Relaxed surfaces of Ag7Ga6Te13 (C2221)

Miller indices refer to the conventional cell with roughly a = 79.2 Å, b = 6.3 Å, c = 6.3 Å. A slab's termination, or an adsorbate's site, needn't be the most stable one. Unless it was free, the lattice is the bulk crystal's, which may come from another functional.

A (100) slab (14 Ag, 12 Ga and 26 Te atoms), relaxed in r2SCAN:
52
Lattice="6.3261 0 0 0 6.3504 0 0 0 53.9914" pbc="T T F"
Te 1.951 1.748 8.608
Te 4.375 4.602 8.608
Ag 0 0 9.34
Ag 0 3.175 10.035
Ga 3.163 0 10.117
Te 4.747 1.491 11.746
Te 1.579 4.859 11.746
Ga 0 0 13.243
Ag 3.163 3.175 13.301
Te 1.467 1.573 14.803
Te 4.859 4.778 14.803
Ag 3.163 0 16.343
Ga 0 3.175 16.304
Te 4.751 1.711 17.849
Te 1.575 4.639 17.849
Ag 0 0 19.374
Ga 3.163 3.175 19.368
Te 1.701 1.589 20.897
Te 4.625 4.762 20.897
Ga 3.163 0 22.419
Ag 0 3.175 22.423
Te 4.745 1.466 23.946
Te 1.582 4.884 23.946
Ga 0 0 25.472
Ag 3.163 3.175 25.469
Te 1.463 1.588 26.996
Te 4.863 4.763 26.996
Ag 3.163 0 28.523
Ga 0 3.175 28.519
Te 4.745 1.709 30.045
Te 1.582 4.641 30.045
Ag 0 0 31.568
Ga 3.163 3.175 31.572
Te 1.701 1.586 33.094
Te 4.625 4.764 33.094
Ga 3.163 0 34.624
Ag 0 3.175 34.617
Te 4.751 1.464 36.142
Te 1.575 4.887 36.142
Ag 3.163 3.175 37.649
Ga 0 0 37.688
Te 1.467 1.602 39.189
Te 4.859 4.748 39.189
Ag 3.163 0 40.691
Ga 0 3.175 40.749
Te 4.747 1.684 42.246
Te 1.579 4.666 42.246
Ga 3.163 3.175 43.875
Ag 0 0 43.957
Ag 0 3.175 44.652
Te 1.951 1.427 45.384
Te 4.375 4.923 45.384

A (100) slab with CO2H added as an adsorbate (14 Ag, 1 C, 12 Ga, 1 H, 2 O and 26 Te atoms), relaxed in r2SCAN with the first 27 atoms held:
56
Lattice="6.3261 0 0 0 6.3504 0 0 0 53.9914" pbc="T T F"
Te 1.951 1.748 7.358
Te 4.375 4.602 7.358
Ag 0 0 8.09
Ag 0 3.175 8.785
Ga 3.163 0 8.867
Te 4.747 1.491 10.496
Te 1.579 4.859 10.496
Ga 0 0 11.993
Ag 3.163 3.175 12.051
Te 1.467 1.573 13.553
Te 4.859 4.778 13.553
Ag 3.163 0 15.093
Ga 0 3.175 15.054
Te 4.751 1.711 16.599
Te 1.575 4.639 16.599
Ag 0 0 18.124
Ga 3.163 3.175 18.118
Te 1.701 1.589 19.647
Te 4.625 4.762 19.647
Ga 3.163 0 21.169
Ag 0 3.175 21.173
Te 4.745 1.466 22.696
Te 1.582 4.884 22.696
Ga 0 0 24.222
Ag 3.163 3.175 24.219
Te 1.463 1.588 25.746
Te 4.863 4.763 25.746
Ag 3.163 0 27.272
Ga 0 3.175 27.267
Te 4.744 1.71 28.794
Te 1.58 4.642 28.794
Ag 6.325 0.001 30.317
Ga 3.162 3.176 30.317
Te 1.699 1.591 31.842
Te 4.622 4.764 31.842
Ga 3.16 0.002 33.364
Ag 6.325 3.178 33.368
Te 4.742 1.467 34.889
Te 1.573 4.893 34.891
Ga 6.32 0.008 36.424
Ag 3.158 3.181 36.399
Te 1.472 1.592 37.939
Te 4.865 4.75 37.937
Ga 0.004 3.166 39.468
Ag 3.127 6.287 39.453
Te 4.685 1.72 40.955
Te 1.506 4.683 41.028
Ga 3.178 3.273 42.556
Ag 6.035 6.204 42.62
Ag 6.098 2.567 43.679
Te 2.068 1.206 43.875
Te 4.505 4.618 44.306
H 3.094 3.156 45.88
C 1.954 1.621 46.093
O 2.613 2.651 46.571
O 1.31 0.852 46.724

A (100) slab (14 Ag, 12 Ga and 26 Te atoms), relaxed in r2SCAN with the first 27 atoms held:
52
Lattice="6.3261 0 0 0 6.3504 0 0 0 53.9914" pbc="T T F"
Te 1.951 1.748 7.358
Te 4.375 4.602 7.358
Ag 0 0 8.09
Ag 0 3.175 8.785
Ga 3.163 0 8.867
Te 4.747 1.491 10.496
Te 1.579 4.859 10.496
Ga 0 0 11.993
Ag 3.163 3.175 12.051
Te 1.467 1.573 13.553
Te 4.859 4.778 13.553
Ag 3.163 0 15.093
Ga 0 3.175 15.054
Te 4.751 1.711 16.599
Te 1.575 4.639 16.599
Ag 0 0 18.124
Ga 3.163 3.175 18.118
Te 1.701 1.589 19.647
Te 4.625 4.762 19.647
Ga 3.163 0 21.169
Ag 0 3.175 21.173
Te 4.745 1.466 22.696
Te 1.582 4.884 22.696
Ga 0 0 24.222
Ag 3.163 3.175 24.219
Te 1.463 1.588 25.746
Te 4.863 4.763 25.746
Ag 3.165 0.002 27.272
Ga 0.001 3.176 27.268
Te 4.747 1.711 28.794
Te 1.583 4.643 28.793
Ag 0.004 0.003 30.317
Ga 3.166 3.18 30.319
Te 1.706 1.591 31.841
Te 4.629 4.766 31.841
Ga 3.169 0.005 33.369
Ag 0.005 3.179 33.365
Te 4.756 1.468 34.89
Te 1.579 4.894 34.887
Ga 0.008 0.008 36.435
Ag 3.158 3.174 36.391
Te 1.474 1.606 37.945
Te 4.868 4.743 37.923
Ag 3.142 6.294 39.428
Ga 6.309 3.164 39.5
Te 4.724 1.663 40.97
Te 1.566 4.647 40.992
Ga 3.113 3.158 42.598
Ag 0.025 6.282 42.667
Ag 5.999 2.622 43.583
Te 1.991 1.365 44.12
Te 4.464 4.801 44.099

A (100) slab with CO2H added as an adsorbate (14 Ag, 1 C, 12 Ga, 1 H, 2 O and 26 Te atoms), relaxed in r2SCAN with the first 27 atoms held:
56
Lattice="6.3261 0 0 0 6.3504 0 0 0 53.9914" pbc="T T F"
Te 1.951 1.748 7.358
Te 4.375 4.602 7.358
Ag 0 0 8.09
Ag 0 3.175 8.785
Ga 3.163 0 8.867
Te 4.747 1.491 10.496
Te 1.579 4.859 10.496
Ga 0 0 11.993
Ag 3.163 3.175 12.051
Te 1.467 1.573 13.553
Te 4.859 4.778 13.553
Ag 3.163 0 15.093
Ga 0 3.175 15.054
Te 4.751 1.711 16.599
Te 1.575 4.639 16.599
Ag 0 0 18.124
Ga 3.163 3.175 18.118
Te 1.701 1.589 19.647
Te 4.625 4.762 19.647
Ga 3.163 0 21.169
Ag 0 3.175 21.173
Te 4.745 1.466 22.696
Te 1.582 4.884 22.696
Ga 0 0 24.222
Ag 3.163 3.175 24.219
Te 1.463 1.588 25.746
Te 4.863 4.763 25.746
Ag 3.163 0 27.271
Ga 0 3.175 27.266
Te 4.747 1.708 28.792
Te 1.582 4.64 28.793
Ag 0.002 0 30.316
Ga 3.164 3.173 30.315
Te 1.704 1.586 31.841
Te 4.626 4.76 31.838
Ag 0.005 3.177 33.363
Ga 3.166 6.347 33.362
Te 4.75 1.465 34.883
Te 1.577 4.891 34.889
Ga 6.324 0.006 36.421
Ag 3.147 3.162 36.391
Te 1.486 1.573 37.948
Te 4.865 4.735 37.916
Ga 0.013 3.169 39.452
Ag 3.153 6.264 39.467
Te 4.683 1.74 40.936
Te 1.495 4.686 41.033
Ag 5.75 5.995 42.493
Ga 3.107 3.202 42.578
Te 1.939 1.059 43.719
Ag 5.993 2.421 43.733
Te 4.42 4.503 44.356
O 2.698 1.59 45.562
O 1.141 0.22 46.44
C 2.072 0.98 46.551
H 2.521 1.266 47.515

A (100) slab with CO2H added as an adsorbate (14 Ag, 1 C, 12 Ga, 1 H, 2 O and 26 Te atoms), relaxed in r2SCAN with the first 27 atoms held:
56
Lattice="6.3261 0 0 0 6.3504 0 0 0 53.9914" pbc="T T F"
Te 1.951 1.748 7.358
Te 4.375 4.602 7.358
Ag 0 0 8.09
Ag 0 3.175 8.785
Ga 3.163 0 8.867
Te 4.747 1.491 10.496
Te 1.579 4.859 10.496
Ga 0 0 11.993
Ag 3.163 3.175 12.051
Te 1.467 1.573 13.553
Te 4.859 4.778 13.553
Ag 3.163 0 15.093
Ga 0 3.175 15.054
Te 4.751 1.711 16.599
Te 1.575 4.639 16.599
Ag 0 0 18.124
Ga 3.163 3.175 18.118
Te 1.701 1.589 19.647
Te 4.625 4.762 19.647
Ga 3.163 0 21.169
Ag 0 3.175 21.173
Te 4.745 1.466 22.696
Te 1.582 4.884 22.696
Ga 0 0 24.222
Ag 3.163 3.175 24.219
Te 1.463 1.588 25.746
Te 4.863 4.763 25.746
Ga 6.323 3.173 27.266
Ag 3.162 6.349 27.271
Te 4.74 1.711 28.794
Te 1.574 4.643 28.791
Ga 3.154 3.176 30.315
Ag 6.317 6.347 30.316
Te 1.693 1.587 31.837
Te 4.612 4.763 31.84
Ga 3.152 0.001 33.365
Ag 6.302 3.159 33.356
Te 4.733 1.461 34.898
Te 1.552 4.884 34.87
Ag 3.124 3.171 36.385
Ga 6.312 6.334 36.423
Te 1.442 1.594 37.936
Te 4.796 4.772 37.927
Ga 6.285 3.19 39.425
Ag 3.266 0.154 39.503
Te 1.555 4.716 40.847
Te 4.853 1.739 41.131
Ga 3.085 3.269 42.448
Ag 5.941 5.714 42.553
Te 1.328 1.601 43.662
Te 3.911 4.948 44.221
Ag 6.116 3.573 44.644
O 2.497 1.586 45.404
C 2.181 2.363 46.407
O 1.249 3.14 46.509
H 2.9 2.228 47.229
